Relaxed structures from a DFT study of HBr adsorbed on α-cristobalite SiO2(101) with 4.9 F per nm²

They can include metastable forms and reference structures, such as a clean host or a free molecule. Learned potentials proposed many of the starting structures, and made any amorphous part.

A slab (BrF8H9O56Si32), relaxed in r2SCAN+rVV10 with the first 40 atoms held:
106
Lattice="12.8567 0 0 -2.0524 12.6918 0 0 0 25" pbc="T T F"
H 7.08 2.814 5
H 3.353 5.987 5
H -0.375 9.16 5
H 8.755 12.333 5
H 1.73 0.184 5.474
H 10.859 3.357 5.474
H 7.132 6.53 5.474
H 3.405 9.703 5.474
O 5.86 1.102 6.332
O 2.133 4.275 6.332
O 11.262 7.448 6.332
O 7.535 10.621 6.332
Si 6.589 2.542 6.355
Si 2.862 5.715 6.355
Si -0.866 8.888 6.355
Si 8.264 12.061 6.355
Si 2.254 0.294 6.843
O 9.267 0.518 6.773
Si 11.383 3.467 6.843
O 5.539 3.691 6.773
Si 7.656 6.64 6.843
O 1.812 6.864 6.773
Si 3.929 9.813 6.843
O 10.941 10.037 6.773
O 0 2.816 6.898
O 9.129 5.989 6.898
O 5.402 9.162 6.898
O 1.675 12.335 6.898
Si 5.232 0.017 7.345
O 2.383 1.84 7.29
Si 1.505 3.19 7.345
O 11.512 5.013 7.29
Si 10.634 6.363 7.345
O 7.785 8.186 7.29
Si 6.907 9.536 7.345
O 4.058 11.358 7.29
O 7.806 2.577 7.414
O 4.078 5.75 7.414
O 0.351 8.923 7.414
O 9.48 12.096 7.414
Si 9.105 1.719 7.844
Si 5.376 4.892 7.845
Si 1.649 8.064 7.845
Si 10.778 11.237 7.846
O 10.408 2.674 7.865
O 6.68 5.846 7.866
O 2.953 9.019 7.865
O -0.774 12.191 7.865
O 5.267 0.642 8.837
O 1.533 3.815 8.835
O 10.663 6.995 8.832
O 6.94 10.164 8.834
O 8.903 1.126 9.328
O 5.174 4.297 9.33
O 1.448 7.468 9.329
O 10.573 10.644 9.33
Si 4.7 0.361 10.321
O 0.241 2.097 10.321
Si 0.978 3.535 10.324
O 9.361 5.279 10.304
Si 10.103 6.715 10.319
O 5.635 8.45 10.309
Si 6.384 9.883 10.321
O 1.9 11.621 10.301
O 3.661 1.524 10.73
O -0.067 4.693 10.734
O 9.055 7.867 10.733
O 5.339 11.042 10.729
Si 9.512 1.284 10.819
Si 5.783 4.448 10.821
Si 2.053 7.62 10.821
Si -1.677 10.787 10.823
O 10.979 0.62 10.887
O 7.253 3.788 10.89
O 3.523 6.96 10.894
O -0.204 10.129 10.886
O 9.659 2.836 11.235
O 5.925 6.002 11.239
O 2.199 9.174 11.236
O -1.536 12.338 11.249
Si 12.486 0.985 11.315
Si 8.762 4.168 11.303
Si 5.033 7.337 11.305
Si 1.302 10.507 11.3
O 5.9 0.381 11.4
O 2.193 3.577 11.386
O 11.316 6.746 11.383
O 7.589 9.917 11.391
O 8.507 0.523 11.818
Si 3.498 2.728 11.794
O 4.799 3.672 11.831
Si -0.233 5.9 11.794
O 1.066 6.847 11.829
Si 8.896 9.07 11.803
O 10.206 9.998 11.829
Si 5.174 12.25 11.786
F 12.534 1.56 12.777
F 8.801 4.743 12.765
F 5.075 7.913 12.768
F 1.347 11.083 12.762
F 3.295 2.136 13.23
F -0.437 5.314 13.232
F 8.685 8.468 13.233
F 5.012 11.655 13.233
H 7.167 11.463 14.406
Br 8.502 11.953 14.423

A slab (BrF8H9O56Si32), relaxed in r2SCAN+rVV10 with the first 40 atoms held:
106
Lattice="12.8567 0 0 -2.0524 12.6918 0 0 0 25" pbc="T T F"
H 7.08 2.814 5
H 3.353 5.987 5
H -0.375 9.16 5
H 8.755 12.333 5
H 1.73 0.184 5.474
H 10.859 3.357 5.474
H 7.132 6.53 5.474
H 3.405 9.703 5.474
O 5.86 1.102 6.332
O 2.133 4.275 6.332
O 11.262 7.448 6.332
O 7.535 10.621 6.332
Si 6.589 2.542 6.355
Si 2.862 5.715 6.355
Si -0.866 8.888 6.355
Si 8.264 12.061 6.355
Si 2.254 0.294 6.843
O 9.267 0.518 6.773
Si 11.383 3.467 6.843
O 5.539 3.691 6.773
Si 7.656 6.64 6.843
O 1.812 6.864 6.773
Si 3.929 9.813 6.843
O 10.941 10.037 6.773
O 0 2.816 6.898
O 9.129 5.989 6.898
O 5.402 9.162 6.898
O 1.675 12.335 6.898
Si 5.232 0.017 7.345
O 2.383 1.84 7.29
Si 1.505 3.19 7.345
O 11.512 5.013 7.29
Si 10.634 6.363 7.345
O 7.785 8.186 7.29
Si 6.907 9.536 7.345
O 4.058 11.358 7.29
O 7.806 2.577 7.414
O 4.078 5.75 7.414
O 0.351 8.923 7.414
O 9.48 12.096 7.414
Si 9.104 1.718 7.845
Si 5.376 4.891 7.846
Si 1.65 8.065 7.844
Si 10.778 11.238 7.845
O 10.408 2.673 7.866
O 6.68 5.846 7.865
O 2.953 9.02 7.865
O -0.775 12.192 7.865
O 5.261 0.648 8.832
O 1.538 3.817 8.834
O 10.668 6.988 8.836
O 6.935 10.161 8.835
O 8.903 1.122 9.329
O 5.172 4.299 9.331
O 1.449 7.473 9.328
O 10.576 10.644 9.33
Si 4.7 0.371 10.32
O 0.23 2.105 10.309
Si 0.979 3.537 10.32
O 9.351 5.277 10.301
Si 10.099 6.709 10.32
O 5.642 8.445 10.321
Si 6.379 9.883 10.324
O 1.904 11.628 10.306
O 3.652 1.525 10.731
O -0.066 4.698 10.727
O 9.061 7.872 10.729
O 5.334 11.041 10.733
Si 9.506 1.276 10.822
Si 5.777 4.442 10.824
Si 2.056 7.631 10.819
Si -1.673 10.795 10.822
O 10.977 0.615 10.897
O 7.248 3.784 10.89
O 3.523 6.967 10.889
O -0.203 10.134 10.892
O 9.653 2.83 11.235
O 5.918 5.994 11.249
O 2.203 9.184 11.234
O -1.53 12.349 11.239
Si 12.487 0.992 11.306
Si 8.756 4.163 11.301
Si 5.031 7.333 11.315
Si 1.306 10.515 11.304
O 5.912 0.402 11.384
O 2.183 3.571 11.392
O 11.3 6.728 11.4
O 7.593 9.925 11.386
O 8.518 0.504 11.83
Si 3.492 2.726 11.803
O 4.801 3.655 11.829
Si -0.23 5.905 11.784
O 1.052 6.869 11.818
Si 8.898 9.076 11.794
O 10.199 10.02 11.832
Si 5.167 12.248 11.794
F 12.532 1.568 12.768
F 8.802 4.739 12.763
F 5.081 7.91 12.777
F 1.346 11.088 12.767
F 3.282 2.12 13.232
F -0.393 5.311 13.231
F 8.695 8.483 13.23
F 4.964 11.661 13.232
H 1.746 5.153 14.382
Br 3.098 5.585 14.43

A slab (BrF8H9O56Si32), relaxed in r2SCAN+rVV10 with the first 40 atoms held:
106
Lattice="12.8567 0 0 -2.0524 12.6918 0 0 0 25" pbc="T T F"
H 7.08 2.814 5
H 3.353 5.987 5
H -0.375 9.16 5
H 8.755 12.333 5
H 1.73 0.184 5.474
H 10.859 3.357 5.474
H 7.132 6.53 5.474
H 3.405 9.703 5.474
O 5.86 1.102 6.332
O 2.133 4.275 6.332
O 11.262 7.448 6.332
O 7.535 10.621 6.332
Si 6.589 2.542 6.355
Si 2.862 5.715 6.355
Si -0.866 8.888 6.355
Si 8.264 12.061 6.355
Si 2.254 0.294 6.843
O 9.267 0.518 6.773
Si 11.383 3.467 6.843
O 5.539 3.691 6.773
Si 7.656 6.64 6.843
O 1.812 6.864 6.773
Si 3.929 9.813 6.843
O 10.941 10.037 6.773
O 0 2.816 6.898
O 9.129 5.989 6.898
O 5.402 9.162 6.898
O 1.675 12.335 6.898
Si 5.232 0.017 7.345
O 2.383 1.84 7.29
Si 1.505 3.19 7.345
O 11.512 5.013 7.29
Si 10.634 6.363 7.345
O 7.785 8.186 7.29
Si 6.907 9.536 7.345
O 4.058 11.358 7.29
O 7.806 2.577 7.414
O 4.078 5.75 7.414
O 0.351 8.923 7.414
O 9.48 12.096 7.414
Si 9.104 1.718 7.846
Si 5.377 4.892 7.844
Si 1.649 8.064 7.845
Si 10.778 11.238 7.845
O 10.408 2.673 7.866
O 6.68 5.847 7.865
O 2.953 9.019 7.865
O -0.775 12.192 7.865
O 5.266 0.644 8.834
O 1.539 3.815 8.837
O 10.662 6.988 8.835
O 6.936 10.168 8.832
O 8.899 1.125 9.33
O 5.176 4.3 9.328
O 1.447 7.47 9.33
O 10.577 10.642 9.329
Si 4.707 0.364 10.32
O 0.223 2.104 10.301
Si 0.97 3.536 10.32
O 9.369 5.272 10.321
Si 10.106 6.71 10.324
O 5.632 8.455 10.306
Si 6.375 9.89 10.32
O 1.906 11.624 10.309
O 3.662 1.525 10.727
O -0.068 4.699 10.729
O 9.062 7.868 10.733
O 5.327 11.043 10.732
Si 9.505 1.269 10.823
Si 5.784 4.458 10.819
Si 2.054 7.622 10.821
Si -1.675 10.795 10.821
O 10.976 0.61 10.888
O 7.251 3.794 10.889
O 3.524 6.961 10.892
O -0.205 10.134 10.896
O 9.646 2.821 11.248
O 5.931 6.011 11.234
O 2.197 9.176 11.238
O -1.529 12.349 11.235
Si 12.483 0.99 11.3
Si 8.758 4.16 11.315
Si 5.033 7.342 11.304
Si 1.305 10.51 11.305
O 5.912 0.399 11.391
O 2.17 3.555 11.4
O 11.321 6.752 11.386
O 7.587 9.92 11.383
O 8.53 0.482 11.829
Si 3.498 2.732 11.784
O 4.779 3.697 11.818
Si -0.231 5.902 11.794
O 1.07 6.846 11.831
Si 8.895 9.075 11.794
O 10.194 10.023 11.83
Si 5.168 12.244 11.803
F 12.529 1.566 12.762
F 8.809 4.735 12.777
F 5.073 7.915 12.767
F 1.349 11.086 12.768
F 3.336 2.137 13.231
F -0.434 5.31 13.229
F 8.692 8.488 13.232
F 4.957 11.641 13.232
H 5.472 1.967 14.371
Br 6.822 2.409 14.427

A slab (BrF8H9O56Si32), relaxed in r2SCAN+rVV10 with the first 40 atoms held:
106
Lattice="12.8567 0 0 -2.0524 12.6918 0 0 0 25" pbc="T T F"
H 7.08 2.814 5
H 3.353 5.987 5
H -0.375 9.16 5
H 8.755 12.333 5
H 1.73 0.184 5.474
H 10.859 3.357 5.474
H 7.132 6.53 5.474
H 3.405 9.703 5.474
O 5.86 1.102 6.332
O 2.133 4.275 6.332
O 11.262 7.448 6.332
O 7.535 10.621 6.332
Si 6.589 2.542 6.355
Si 2.862 5.715 6.355
Si -0.866 8.888 6.355
Si 8.264 12.061 6.355
Si 2.254 0.294 6.843
O 9.267 0.518 6.773
Si 11.383 3.467 6.843
O 5.539 3.691 6.773
Si 7.656 6.64 6.843
O 1.812 6.864 6.773
Si 3.929 9.813 6.843
O 10.941 10.037 6.773
O 0 2.816 6.898
O 9.129 5.989 6.898
O 5.402 9.162 6.898
O 1.675 12.335 6.898
Si 5.232 0.017 7.345
O 2.383 1.84 7.29
Si 1.505 3.19 7.345
O 11.512 5.013 7.29
Si 10.634 6.363 7.345
O 7.785 8.186 7.29
Si 6.907 9.536 7.345
O 4.058 11.358 7.29
O 7.806 2.577 7.414
O 4.078 5.75 7.414
O 0.351 8.923 7.414
O 9.48 12.096 7.414
Si 9.104 1.718 7.845
Si 5.376 4.892 7.845
Si 1.65 8.065 7.845
Si 10.778 11.237 7.845
O 10.408 2.673 7.866
O 6.68 5.847 7.865
O 2.953 9.02 7.865
O -0.775 12.192 7.865
O 5.262 0.648 8.833
O 1.536 3.818 8.834
O 10.667 6.991 8.835
O 6.935 10.16 8.836
O 8.903 1.124 9.33
O 5.172 4.299 9.33
O 1.45 7.473 9.329
O 10.577 10.644 9.331
Si 4.702 0.371 10.321
O 0.234 2.111 10.318
Si 0.982 3.544 10.324
O 9.36 5.279 10.306
Si 10.106 6.713 10.321
O 5.641 8.449 10.326
Si 6.381 9.886 10.325
O 1.908 11.627 10.308
O 3.654 1.523 10.734
O -0.061 4.704 10.732
O 9.063 7.873 10.729
O 5.336 11.044 10.733
Si 9.51 1.277 10.822
Si 5.782 4.44 10.821
Si 2.052 7.629 10.822
Si -1.671 10.797 10.822
O 10.98 0.616 10.895
O 7.255 3.786 10.883
O 3.522 6.966 10.894
O -0.201 10.136 10.894
O 9.656 2.831 11.237
O 5.92 5.994 11.247
O 2.205 9.182 11.236
O -1.528 12.35 11.238
Si 12.489 0.994 11.31
Si 8.761 4.165 11.302
Si 5.031 7.33 11.31
Si 1.308 10.514 11.306
O 5.915 0.403 11.384
O 2.194 3.578 11.386
O 11.308 6.74 11.395
O 7.594 9.926 11.387
O 8.522 0.506 11.831
Si 3.497 2.728 11.802
O 4.81 3.652 11.829
Si -0.23 5.906 11.798
O 1.053 6.871 11.826
Si 8.901 9.077 11.794
O 10.201 10.022 11.833
Si 5.17 12.251 11.794
F 12.529 1.561 12.775
F 8.798 4.739 12.765
F 5.082 7.899 12.78
F 1.35 11.087 12.769
F 3.284 2.13 13.233
F -0.42 5.312 13.235
F 8.693 8.486 13.23
F 4.967 11.661 13.231
Br 3.101 5.532 14.477
H 4.189 6.443 14.542
